Relaxed surfaces of Fe4Ni (Fmmm)

Miller indices refer to the conventional cell with roughly a = 2.9 Å, b = 4.0 Å, c = 20.1 Å. A slab's termination, or an adsorbate's site, needn't be the most stable one. Unless it was free, the lattice is the bulk crystal's, which may come from another functional.

A (113) slab (20 Fe and 5 Ni atoms, net moment 59.2 μB), relaxed in r2SCAN:
25
Lattice="2.4703 0 0 -0.1811 10.467 0 0 0 24.8455" pbc="T T F"
Fe -0.048 3.667 7.188
Fe 0.903 1.403 7.575
Ni 1.62 9.669 8.063
Fe 0.07 7.428 8.316
Fe 1.028 5.215 8.836
Fe 1.785 2.915 9.345
Fe 0.14 0.636 9.766
Ni 0.689 8.842 10.142
Fe 1.78 6.694 10.625
Fe 0.229 4.414 11.109
Fe 1.052 2.088 11.548
Fe 1.702 10.235 11.951
Ni 0.181 8.056 12.423
Fe 1.131 5.877 12.894
Fe 1.962 3.556 13.298
Fe 0.315 1.231 13.737
Fe 1.052 9.418 14.22
Ni 2.144 7.269 14.704
Fe 0.403 5.009 15.08
Fe 1.228 2.73 15.501
Fe 1.985 0.429 16.009
Fe 0.293 8.683 16.53
Ni 1.213 6.443 16.782
Fe 2.111 4.241 17.27
Fe 0.592 1.977 17.657
